Relaxed structures: amorphous SiO2/HfO2 with an oxide layer of 75% Th and 25% Ta

Each slab has the added oxide between SiO2 below and HfO2 above. Learned potentials melted, quenched and relaxed it. DFT then relaxed only its middle, for up to 12 steps.

A slab (Hf24O113Si24Ta2Th6), relaxed in r2SCAN:
169
Lattice="10.5 0 0 0 10.5 0 0 0 30" pbc="T T F"
O 0.204 5.249 5.38
O 2.096 7.242 5.514
O 9.776 2.42 5.635
O 10 7.893 5.736
O 7.37 8.236 5.719
O 7.091 1.838 5.781
O 4.869 7.239 5.849
O 8.949 10.359 5.844
Si 0.604 6.722 6.001
Si 10.411 3.842 6.217
Si 8.625 1.405 6.267
Si 8.78 8.806 6.317
O 4.255 3.054 6.385
Si 3.409 7.758 6.358
O 3.461 9.398 6.383
Si 6.324 7.329 6.571
Si 5.748 2.313 6.668
O 1.421 3.504 6.8
O 7.015 5.874 6.76
O 9.135 4.276 7.13
O 5.224 0.851 7.189
Si 2.862 2.906 7.307
Si 3.783 0.12 7.414
O 2.651 1.291 7.376
O 6.499 3.457 7.54
Si 7.624 4.631 7.584
O 0.657 6.54 7.618
O 3.221 7.095 7.836
O 8.755 1.414 7.91
O 6.136 8.044 8.035
O 8.639 8.682 7.966
Si 1.826 6.92 8.66
O 3.176 3.6 8.765
Si 7.291 8.768 8.925
O 3.758 9.966 8.875
O 7.843 4.937 9.148
O 7.026 10.352 9.173
O 1.544 8.384 9.277
Si 8.121 1.112 9.364
O 0.81 2.942 9.709
O 1.791 5.644 9.673
Si 2.049 4.046 9.845
Si 2.518 9.55 9.86
O 7.362 2.404 9.969
O 1.631 0.373 10.129
O 9.52 0.997 10.209
Si 7.402 3.976 10.378
O 7.339 8.116 10.414
Si 0.519 1.499 10.486
O 5.903 4.39 10.78
O 3.024 8.903 11.256
O 2.514 3.842 11.387
O 8.411 4.218 11.639
O 4.247 6.314 11.555
Si 5.47 5.331 12.04
Si 6.849 7.953 11.981
O 0.868 1.874 12.072
O 10.124 9.812 12.128
Si 3.866 7.786 12.184
O 6.731 6.37 12.332
O 5.342 8.522 12.254
Si 1.495 3.31 12.522
O 7.741 0.864 12.692
O 0.268 4.369 12.737
Si 8.749 10.152 12.949
O 7.899 8.693 12.986
Si 9.14 4.322 13.08
O 5.239 4.332 13.264
O 2.793 7.481 13.346
Th 1.392 9.551 13.504
O 3.628 9.927 13.809
O 2.274 3.411 13.935
O 8.638 3.114 14.029
Th 6.413 2.416 14.11
O 9.025 5.553 14.146
O 9.499 10.275 14.447
O 0.467 7.831 14.547
O 4.243 1.823 14.723
O 1.568 1.1 14.809
Si 2.728 2.219 15.035
Th 1.225 5.704 14.977
O 6.321 0.388 15.085
Ta 4.77 9.888 15.247
O 5.346 8.099 15.385
O 6.709 4.404 15.472
O 10.411 3.718 15.77
Th 9.178 8.208 15.906
Ta 8.678 4.608 16.011
Th 9.99 1.278 16.184
O 2.876 6.07 16.329
Th 5.246 6.051 16.347
O 10.13 6.152 16.384
O 2.631 2.883 16.491
O 8.148 2.759 16.64
O 7.647 6.423 16.626
O 0.616 9.818 16.737
O 3.65 10.179 16.739
O 8.315 10.048 16.756
O 4.33 7.413 18.044
Hf 2.189 9.897 18.066
O 8.986 4.641 18.201
O 1.403 1.293 18.326
O 3.896 4.662 18.284
O 9.205 8.08 18.315
O 9.201 1.246 18.424
O 1.293 4.701 18.414
O 6.488 4.734 18.394
O 1.545 8.028 18.45
O 6.597 1.12 18.504
Hf 2.49 3.091 18.468
O 6.717 8.194 18.52
Hf 2.659 6.325 18.645
Hf 7.823 2.873 18.712
Hf 7.901 9.915 18.704
Hf 7.861 6.432 18.755
O 4.03 9.907 19.463
O 4.032 2.608 19.689
Hf 5.154 8.107 19.816
Hf 5.222 0.993 19.944
Hf 5.165 4.615 19.91
Hf 10.412 4.663 19.916
Hf 0.035 8.136 19.901
Hf 0.035 1.165 19.953
O 9.323 9.888 20.142
O 9.264 2.963 20.165
O 3.967 6.357 20.247
O 9.295 6.375 20.175
O 1.313 9.929 20.225
O 1.317 2.925 20.331
O 6.517 6.365 20.349
O 6.503 2.938 20.37
O 1.298 6.375 20.363
O 6.491 9.856 20.417
O 0.143 1.137 22.025
O 5.391 1.135 22.026
O 0.142 4.635 22.022
O 5.391 4.636 22.027
O 0.141 8.141 22.024
O 5.392 8.135 22.024
O 2.671 1.14 22.219
O 7.92 1.133 22.224
O 2.67 4.639 22.221
O 7.918 4.632 22.221
O 2.669 8.141 22.216
O 7.919 8.137 22.223
Hf 1.556 2.889 22.507
Hf 6.804 2.883 22.511
Hf 1.556 6.39 22.505
Hf 6.806 6.384 22.509
Hf 1.553 9.89 22.505
Hf 6.805 9.885 22.51
Hf 4.139 1.137 23.611
Hf 9.393 1.135 23.613
Hf 4.142 4.638 23.612
Hf 9.393 4.634 23.608
Hf 4.139 8.138 23.608
Hf 9.392 8.137 23.61
O 0.187 2.888 23.981
O 2.994 2.889 24.036
O 5.436 2.885 23.984
O 8.245 2.886 24.038
O 0.188 6.389 23.978
O 2.996 6.39 24.031
O 5.438 6.389 23.984
O 8.247 6.384 24.033
O 0.183 9.89 23.98
O 2.989 9.889 24.035
O 5.43 9.885 23.978
O 8.241 9.886 24.043

A slab (Hf24O113Si24Ta2Th6), relaxed in r2SCAN:
169
Lattice="10.5 0 0 0 10.5 0 0 0 30" pbc="T T F"
O 7.592 0.254 5.414
O 5.003 0.852 5.404
O 8.409 8.034 5.419
O 10.147 10.115 5.64
O 2.281 0.068 5.69
O 7.334 5.437 5.791
O 4.732 4.597 5.854
Si 8.635 9.6 5.941
O 6.743 2.852 5.96
Si 6.46 1.243 6.074
O 2.041 4.934 6.128
Si 3.574 0.929 6.202
O 3.147 2.494 6.157
O 9.927 5.965 6.224
Si 8.407 6.592 6.25
Si 6.264 4.363 6.409
Si 3.355 4.049 6.542
Si 0.918 10.482 6.588
Si 0.693 5.272 6.995
O 0.814 1.424 7.311
O 8.428 9.501 7.551
O 3.861 0.274 7.678
O 6.341 0.931 7.667
O 0.218 3.897 7.66
O 7.872 6.981 7.742
O 0.94 9.397 7.792
O 5.873 8.886 7.858
O 6.105 4.55 8.041
O 3.555 4.084 8.168
O 1.153 6.205 8.223
Si 7.405 8.448 8.246
Si 5.293 10.36 8.319
Si 0.314 2.493 8.401
O 9.287 2.164 8.794
Si 4.897 4.13 9.082
Si 0.857 9.463 9.409
O 5.267 2.684 9.672
O 1.147 2.615 9.817
Si 1.173 6.479 9.812
O 10.136 10.43 9.783
O 5.188 0.082 9.919
O 7.386 8.433 9.86
Si 9.088 1.123 10.021
O 0.663 7.99 9.99
O 2.141 10.088 10.156
O 4.911 5.202 10.252
O 7.73 0.419 10.457
O 2.581 6.197 10.518
Si 4.976 1.509 10.712
O 0.113 5.577 10.667
O 3.425 1.592 11.149
Si 7.645 9.405 11.123
O 9.524 2.05 11.282
Si 0.578 2.447 11.329
Si 3.916 5.803 11.376
Si 2.506 0.329 11.546
O 9.004 8.845 11.819
O 4.554 7.134 11.993
O 1.197 1.167 12.147
O 5.75 1.657 12.101
Si 0.119 5.247 12.241
O 0.667 3.685 12.382
O 6.663 9.546 12.424
O 3.661 4.631 12.495
O 3.135 9.869 12.634
O 9.084 5.393 12.769
O 1.103 6.19 13.143
O 8.005 2.929 13.234
Th 4.618 8.558 13.636
Hf 6.873 1.364 13.662
Si 8.327 4.378 13.83
Th 8.705 8.641 13.932
O 8.675 0.426 14.002
O 6.65 7.768 14.45
O 0.427 9.699 14.359
Th 3.833 3.73 14.49
O 7.042 5.03 14.524
O 3.534 6.572 14.502
Th 0.152 1.725 14.643
O 2.243 2.216 14.613
Si 1.965 6.255 14.554
O 5.846 2.656 14.927
O 9.58 3.977 14.858
O 5.789 10.395 14.888
O 1.802 4.842 15.365
O 1.13 7.272 15.499
O 8.971 6.728 15.598
O 2.999 9.355 15.686
Ta 1.234 9.193 15.938
O 7.671 1.266 16.345
Th 6.804 6.513 16.254
O 8.043 9.136 16.489
Th 10.192 5.19 16.649
O 0.424 0.416 16.666
O 5.044 4.614 16.715
Ta 6.363 10.36 16.653
Hf 6.699 3.044 16.856
O 5.479 8.501 17.029
O 0.062 2.968 17.077
O 7.941 4.659 17.106
O 5.264 1.46 17.188
O 0.069 8.405 17.419
Si 9.042 8.723 17.745
Hf 9.994 1.442 18.186
O 8.341 7.372 18.361
O 8.242 2.449 18.47
Hf 4.437 4.912 18.635
O 3.324 6.73 18.618
O 3.324 3.097 18.679
O 8.932 10.083 18.679
O 6.105 10.22 18.708
O 3.511 10.129 18.841
O 5.882 3.428 18.977
O 5.878 6.318 18.997
Hf 4.784 8.368 18.958
Hf 4.701 1.407 19.154
O 0.956 1.424 19.614
O 1.065 4.961 19.673
O 1.033 8.417 20.001
Hf 7.487 2.995 20.22
Hf 2.042 3.245 20.174
Hf 2.042 6.716 20.197
Hf 7.532 6.834 20.183
Hf 2.071 10.078 20.234
Hf 7.502 10.159 20.264
O 6.194 8.43 20.382
O 6.157 1.388 20.533
O 3.475 4.874 20.647
O 8.244 4.916 20.597
O 3.311 1.443 20.727
O 8.717 1.371 20.741
O 3.455 8.377 20.71
O 8.651 8.439 20.781
O 2.221 3.158 22.334
O 7.47 3.162 22.345
O 2.219 6.662 22.338
O 2.217 10.153 22.334
O 7.464 10.157 22.347
O 7.466 6.664 22.351
O 4.75 3.157 22.535
O 9.997 3.159 22.539
O 4.749 6.658 22.532
O 9.995 6.659 22.539
O 4.746 10.155 22.54
O 9.993 10.155 22.543
Hf 3.636 1.406 22.817
Hf 8.885 1.407 22.828
Hf 3.635 4.907 22.817
Hf 8.883 4.908 22.831
Hf 3.632 8.406 22.82
Hf 8.879 8.407 22.833
Hf 0.975 3.155 23.922
Hf 6.22 3.156 23.928
Hf 0.969 6.656 23.924
Hf 6.214 6.656 23.932
Hf 0.973 10.153 23.924
Hf 6.218 10.155 23.932
O 2.268 1.404 24.288
O 7.515 1.409 24.3
O 2.268 4.903 24.291
O 5.071 4.909 24.348
O 7.514 4.904 24.306
O 2.268 8.409 24.298
O 7.514 8.411 24.311
O 5.073 1.408 24.351
O 10.328 1.407 24.351
O 10.327 4.909 24.353
O 5.071 8.403 24.351
O 10.326 8.404 24.355

A slab (Hf24O113Si24Ta2Th6), relaxed in r2SCAN:
169
Lattice="10.5 0 0 0 10.5 0 0 0 30" pbc="T T F"
O 1.678 7.81 5.267
O 2.26 10.498 5.5
O 1.025 2.388 5.71
O 9.948 6.637 5.732
O 1.518 5.007 5.765
O 4.038 8.484 5.919
O 7.526 5.428 6.038
Si 1.042 6.544 6.049
Si 2.509 8.99 6.025
Si 2.102 1.363 6.375
O 3.497 2.172 6.365
O 5.747 3.474 6.44
O 5.216 6.1 6.4
O 5.687 0.768 6.525
Si 0.705 3.779 6.484
O 9.637 4.157 6.458
Si 9.001 5.64 6.587
Si 6.244 4.941 6.886
Si 4.938 7.596 6.928
Si 4.978 2.168 6.979
O 6.199 8.6 7.2
O 1.365 6.654 7.648
O 2.074 9.091 7.578
Si 6.011 10.142 7.666
O 1.629 1.094 7.923
O 0.963 3.523 8.087
O 8.922 6.267 8.079
O 7.383 0.137 8.334
O 4.189 7.248 8.296
O 9.574 1.588 8.383
O 6.573 4.87 8.493
O 4.911 2.234 8.622
Si 1.471 7.997 8.573
Si 0.591 2.062 8.727
O 4.709 10.22 8.692
O 10.448 8.305 9
Si 8.236 1.189 9.202
Si 6.086 3.418 9.266
O 7.439 2.577 9.386
Si 9.41 7.101 9.379
Si 3.801 7.216 9.877
O 2.254 7.68 9.921
O 0.779 1.896 10.323
Si 4.697 10.004 10.314
O 8.229 7.66 10.396
O 3.928 5.733 10.499
O 8.564 0.593 10.649
O 10.077 6.212 10.611
O 4.535 8.424 10.662
O 5.801 3.959 10.763
O 3.576 0.536 10.904
O 6.11 10.342 10.976
Si 4.481 4.585 11.523
O 3.571 3.213 11.616
Si 9.007 6.91 11.687
Si 7.368 0.423 11.764
Si 0.392 1.564 11.857
Si 3.399 1.662 12.053
O 0.019 0.037 12.31
O 6.984 1.856 12.326
O 9.905 2.621 12.536
O 8.213 5.789 12.495
O 1.865 1.649 12.658
O 9.686 8.016 12.681
O 4.815 5.207 12.94
O 7.96 9.958 12.91
Th 7.924 3.651 13.044
Si 9.52 9.553 13.165
O 4.341 1.138 13.277
O 5.49 3.161 14.443
Si 4.699 1.75 14.736
O 9.896 9.829 14.716
O 3.489 7.472 14.949
O 8.163 2.685 15.009
O 7.154 7.512 14.996
Th 1.073 1.327 15.147
Th 4.394 5.364 15.227
O 9.496 5.834 15.324
O 3.312 1.741 15.583
O 2.328 4.962 15.646
Si 8 6.339 15.713
O 5.823 1.115 15.787
O 0.281 3.187 15.799
O 7.023 5.004 15.754
O 1.765 9.427 15.907
Ta 6.74 3.044 16.183
Hf 0.52 5.006 16.404
Ta 2.999 8.17 16.57
Th 6.416 8.976 16.661
O 4.985 3.561 16.907
Th 10.194 9.082 16.937
O 4.297 9.581 16.876
O 0.621 0.773 17.14
O 4.67 6.852 17.088
O 1.238 7.08 17.064
O 8.211 7.076 17.176
O 8.222 10.14 17.168
O 7.22 2.442 17.849
Th 4.396 1.5 18.077
O 10.462 4.999 18.468
O 2.546 2.664 18.638
O 2.928 7.917 18.733
O 6.273 0.154 18.827
O 6.383 7.988 18.808
O 2.76 0.081 18.882
O 9.858 2.356 18.915
Hf 8.243 1.085 19.022
O 2.956 5.363 18.97
O 6.41 5.388 18.996
O 9.916 7.607 19.014
O 9.957 10.253 19.016
Hf 1.091 1.292 19.189
Hf 1.277 6.587 19.212
Hf 4.653 6.58 19.165
Hf 8.015 6.722 19.239
O 4.778 2.859 19.988
Hf 2.909 3.877 20.334
Hf 9.936 3.864 20.299
O 7.962 2.761 20.389
Hf 2.949 9.284 20.42
Hf 6.266 9.355 20.435
Hf 6.383 3.972 20.452
O 4.634 8.02 20.606
Hf 9.934 9.015 20.564
O 1.14 2.78 20.691
O 8.335 5.317 20.745
O 1.254 8.024 20.674
O 8.05 8.073 20.695
O 8.103 0.079 20.824
O 1.087 5.298 20.831
O 4.604 0.036 20.917
O 1.127 0.052 20.902
O 4.63 5.27 20.904
O 2.888 4.164 22.543
O 6.39 4.164 22.544
O 9.89 4.165 22.546
O 2.89 9.414 22.532
O 6.387 9.416 22.532
O 9.89 9.419 22.53
O 2.889 1.44 22.727
O 6.389 1.441 22.73
O 9.889 1.445 22.728
O 2.89 6.688 22.738
O 6.39 6.689 22.736
O 9.89 6.691 22.726
Hf 1.138 0.326 23.014
Hf 4.638 0.324 23.012
Hf 8.139 0.327 23.013
Hf 1.139 5.574 23.027
Hf 4.639 5.574 23.028
Hf 8.14 5.573 23.028
Hf 2.889 2.906 24.122
Hf 6.389 2.906 24.124
Hf 9.89 2.907 24.126
Hf 2.89 8.162 24.119
Hf 6.39 8.163 24.119
Hf 9.89 8.161 24.113
O 1.139 1.757 24.545
O 4.638 1.758 24.543
O 8.139 1.757 24.547
O 1.14 4.2 24.499
O 4.638 4.199 24.497
O 8.138 4.199 24.5
O 1.135 7.012 24.548
O 8.143 7.013 24.548
O 1.138 9.452 24.485
O 4.637 9.453 24.486
O 8.136 9.452 24.482
O 4.64 7.013 24.551

A slab (Hf24O113Si24Ta2Th6), relaxed in r2SCAN:
169
Lattice="10.5 0 0 0 10.5 0 0 0 30" pbc="T T F"
O 5.72 2.302 5.432
O 0.426 2.668 5.367
O 3.056 2.138 5.489
O 8.345 2.953 5.52
O 6.562 4.777 5.998
Si 6.883 3.196 6.128
Si 9.728 3.36 6.228
Si 4.426 1.811 6.28
Si 1.737 2.535 6.323
O 4.343 6.039 6.322
O 10.031 4.957 6.353
O 3.531 8.483 6.401
O 1.696 6.511 6.501
O 4.562 0.267 6.657
Si 3.181 6.99 6.902
Si 5.746 5.693 7.047
O 1.871 3.975 7.092
Si 0.891 5.282 7.193
O 1.403 1.349 7.399
O 6.633 6.939 7.535
Si 4.098 9.515 7.523
O 4.299 2.592 7.703
O 6.863 2.815 7.722
O 9.836 2.84 7.782
O 9.449 0.381 8.257
Si 0.095 1.511 8.355
O 5.412 4.876 8.408
O 5.341 8.984 8.413
Si 5.512 3.273 8.522
O 3.284 7.019 8.537
O 7.892 8.933 8.584
O 0.522 5.616 8.731
Si 6.588 8.017 8.739
O 2.936 9.624 8.675
Si 8.657 10.072 9.442
Si 2.709 8.251 9.511
O 1.124 7.983 9.662
O 0.58 1.602 9.883
O 5.491 2.978 10.076
Si 0.611 6.495 10.051
O 6.353 7.23 10.107
O 7.866 0.755 10.245
O 9.628 6.618 10.678
O 9.262 9.233 10.713
O 3.316 8.356 11
O 1.658 5.912 11.143
Si 0.633 2.093 11.414
Si 5.968 3.482 11.542
O 0.481 3.686 11.487
Si 6.367 6.718 11.626
Si 9.241 7.877 11.618
Si 8.112 1.425 11.712
O 7.479 2.924 11.709
O 6.119 5.121 11.718
O 2.107 1.739 12.05
O 9.742 1.512 12.126
O 7.739 7.471 12.21
Si 1.367 4.794 12.281
O 4.83 2.735 12.438
O 5.232 7.532 12.469
Si 3.766 8.345 12.552
O 2.741 4.122 12.824
O 10.32 8.074 12.79
O 7.42 0.645 12.918
Si 3.27 2.586 12.898
O 4.202 9.821 13.13
O 0.55 5.325 13.524
O 2.891 7.691 13.729
Th 6.476 9.211 14.027
O 1.327 10.234 14.228
O 8.845 9.566 14.289
O 3.292 1.908 14.39
Ta 0.085 8.906 14.517
O 7.438 3.148 14.812
O 8.874 5.69 14.848
O 6.651 7.187 14.899
Th 8.737 1.42 15.018
O 4.953 4.279 15.065
Hf 3.242 10.352 15.068
O 10.353 3.111 15.316
Ta 0.087 4.932 15.361
O 0.668 7.281 15.433
O 6.767 0.314 15.572
O 4.727 9.07 15.593
Si 6.352 3.831 15.752
O 2.029 4.94 15.794
Si 7.775 6.441 15.76
Th 3.199 7.052 16.002
Th 3.512 3.298 16.447
O 10.161 9.587 16.448
O 6.97 5.182 16.547
O 2.356 9.203 16.543
O 8.481 7.457 16.772
O 3.588 0.936 16.88
O 5.824 2.837 16.951
O 10.16 5.477 17.23
O 8.48 1.287 17.268
Hf 10.463 7.694 17.34
O 4.068 5.531 17.43
Th 6.211 0.258 17.723
O 1.895 6.907 17.998
O 1.006 1.246 18.344
Hf 2.515 10.323 18.349
Hf 9.706 0.188 18.354
O 0.759 9.216 18.742
O 4.378 9.57 18.746
O 4.023 3.559 18.822
O 8.115 3.795 18.833
O 1.03 3.852 18.817
O 8.002 9.602 18.755
Th 6.078 5.214 18.878
O 6.128 7.455 19.01
Hf 2.595 5.261 19.173
O 9.723 7.239 19.163
Hf 9.712 5.13 19.253
O 6.175 1.496 19.679
O 2.84 1.189 20.049
O 9.553 1.346 20.046
O 7.922 5.992 20.081
O 4.106 6.2 20.084
Hf 1.005 2.411 20.171
Hf 7.889 8.023 20.174
Hf 4.579 8.16 20.247
O 1.015 5.966 20.278
Hf 4.383 2.438 20.423
Hf 7.924 2.569 20.355
Hf 0.822 7.939 20.416
O 2.643 8.845 20.712
O 6.122 3.765 20.839
O 2.651 3.704 20.886
O 9.738 3.759 20.855
O 6.234 9.047 20.941
O 9.642 8.962 20.932
O 0.922 2.564 22.514
O 4.424 2.564 22.51
O 7.932 2.562 22.514
O 0.921 7.815 22.503
O 4.423 7.816 22.504
O 7.927 7.811 22.506
O 0.92 5.089 22.706
O 4.421 5.088 22.707
O 7.924 5.088 22.706
O 0.921 10.342 22.697
O 4.426 10.342 22.7
O 7.925 10.339 22.695
Hf 2.669 3.974 22.996
Hf 6.172 3.976 22.997
Hf 9.672 3.971 23
Hf 2.671 9.227 22.984
Hf 6.174 9.225 22.987
Hf 9.673 9.221 22.983
Hf 0.921 1.307 24.093
Hf 4.425 1.31 24.092
Hf 7.925 1.304 24.093
Hf 0.92 6.563 24.089
Hf 4.42 6.564 24.09
Hf 7.923 6.561 24.092
O 2.672 0.16 24.512
O 6.177 0.16 24.516
O 9.671 0.155 24.513
O 2.674 2.601 24.467
O 6.172 2.602 24.467
O 9.673 2.599 24.475
O 2.669 5.414 24.52
O 6.172 5.416 24.519
O 9.67 5.412 24.523
O 2.669 7.855 24.456
O 6.168 7.856 24.462
O 9.672 7.853 24.462

A slab (Hf24O113Si24Ta2Th6), relaxed in r2SCAN:
169
Lattice="10.5 0 0 0 10.5 0 0 0 30" pbc="T T F"
O 8.34 2.939 5.355
O 9.342 5.638 5.595
O 2.795 9.296 5.786
O 4.373 0.968 5.944
O 0.24 7.899 5.919
O 0.444 3.66 5.954
Si 9.357 4.074 6.041
O 2.63 5.498 6.06
O 7.881 7.636 6.316
O 5.598 9.187 6.366
O 5.832 3.13 6.484
Si 9.432 7.019 6.463
Si 4.148 9.952 6.491
O 2.979 3.093 6.56
Si 1.805 4.212 6.685
O 5.072 6.774 6.653
Si 1.552 8.604 6.658
Si 4.413 2.364 6.792
Si 7.42 2.819 6.764
Si 6.339 7.835 6.93
Si 3.541 6.37 7.108
O 8.438 3.956 7.44
O 2.469 7.542 7.523
O 0.802 9.751 7.522
O 7.462 1.465 7.697
O 9.897 6.681 8.003
O 1.189 4.68 8.142
O 3.784 10.035 8.083
O 4.423 2.023 8.38
O 3.766 5.393 8.383
O 6.7 7.83 8.508
O 9.77 1.144 8.748
Si 0.62 0.262 8.761
O 1.883 1.278 8.762
Si 3.447 0.871 8.945
Si 0.252 5.694 9.003
Si 8.202 1.289 9.151
Si 3.094 6.246 9.665
O 1.485 6.554 9.699
O 4.096 7.542 9.657
Si 5.706 7.759 9.853
O 7.807 2.454 10.141
O 8.212 10.412 10.108
O 9.838 5.128 10.203
O 0.466 9.994 10.191
O 3.778 0.467 10.496
O 5.825 9.211 10.52
O 6.192 6.521 10.795
O 3.34 5.389 10.955
Si 9.545 10.073 11.013
Si 4.955 10.247 11.409
O 7.639 4.564 11.671
Si 9.27 4.894 11.711
O 9.406 8.62 11.658
O 2.661 2.976 11.813
O 5.934 0.863 12.018
O 5.212 4.118 12.007
Si 6.256 5.403 11.965
Si 3.561 4.278 12.066
O 9.684 0.729 12.162
Th 7.692 2.161 12.326
O 9.84 3.567 12.416
O 9.218 6.271 12.58
O 4.297 9.327 12.582
Th 1.413 1.607 13.014
Si 8.994 7.826 12.979
O 3.106 5.031 13.42
O 6.258 6.06 13.425
O 7.596 8.445 13.539
O 2.161 10.129 13.787
Si 3.505 9.241 14.011
O 3.498 2.018 14.179
O 10 8.008 14.262
O 3.236 7.651 14.441
O 7.299 0.887 14.535
O 7.338 3.44 14.474
O 0.312 1.776 14.973
Hf 6.671 9.429 14.992
Ta 2.871 5.886 15.122
O 4.635 9.673 15.142
O 0.954 6.089 15.318
Si 7.149 2.191 15.501
Th 6.711 5.579 15.517
O 9.042 5.637 15.532
Si 10.071 6.906 15.488
O 2.221 3.948 15.627
O 4.571 4.734 15.599
Ta 3.845 2.809 15.744
O 5.685 2.301 16.176
O 6.545 7.806 16.185
Th 0.179 3.574 16.446
O 1.715 9.234 16.433
Th 10.387 10.327 16.392
O 8.006 9.785 16.499
O 8.296 2.266 16.645
O 9.792 7.851 16.767
O 2.977 1.752 17.022
O 2.997 6.317 16.972
O 0.098 1.717 17.721
O 7.368 6.104 17.75
Hf 7.979 8.146 17.824
Th 3.252 8.68 17.789
O 1.54 4.092 18.309
O 9.544 3.839 18.59
O 9.527 10.209 18.642
O 4.564 0.045 18.663
Hf 8.574 1.85 18.68
O 4.552 6.904 18.733
O 4.135 3.601 18.837
Hf 3.225 1.584 18.991
Hf 2.966 5.477 18.963
O 2.012 10.306 19
O 1.868 7.353 19.086
O 7.117 3.371 19.153
O 9.223 7.07 19.176
Hf 8.209 5.199 19.296
O 7.18 0.775 19.454
O 6.745 8.559 19.467
Hf 0.387 0.165 20.085
Hf 0.543 3.636 20.088
O 1.697 1.983 20.246
Hf 5.506 3.686 20.294
Hf 0.356 7 20.335
Hf 5.723 10.378 20.256
Hf 5.569 7.121 20.36
O 9.652 1.877 20.515
O 1.607 5.284 20.509
O 6.711 5.436 20.572
O 4.676 1.763 20.662
O 4.257 5.349 20.72
O 9.653 5.21 20.777
O 4.482 8.779 20.801
O 10.448 8.879 20.855
O 2.686 0.074 22.367
O 7.937 0.073 22.357
O 2.686 3.572 22.366
O 7.938 3.572 22.357
O 2.688 7.071 22.368
O 7.939 7.072 22.357
O 5.212 0.068 22.562
O 10.464 0.067 22.558
O 5.212 3.568 22.562
O 10.465 3.569 22.557
O 5.213 7.067 22.56
O 10.466 7.069 22.555
Hf 9.351 1.818 22.842
Hf 9.351 5.318 22.841
Hf 9.352 8.818 22.841
Hf 4.099 1.818 22.854
Hf 4.099 5.317 22.853
Hf 4.101 8.817 22.852
Hf 1.434 0.067 23.95
Hf 6.688 0.066 23.944
Hf 1.434 3.567 23.95
Hf 6.688 3.567 23.944
Hf 1.434 7.067 23.949
Hf 6.688 7.067 23.943
O 2.729 1.821 24.326
O 7.981 1.82 24.314
O 2.728 5.318 24.325
O 7.981 5.32 24.312
O 2.729 8.82 24.323
O 7.98 8.819 24.311
O 0.288 1.818 24.37
O 5.542 1.817 24.375
O 0.287 5.319 24.371
O 5.541 5.317 24.375
O 0.287 8.816 24.372
O 5.541 8.817 24.375
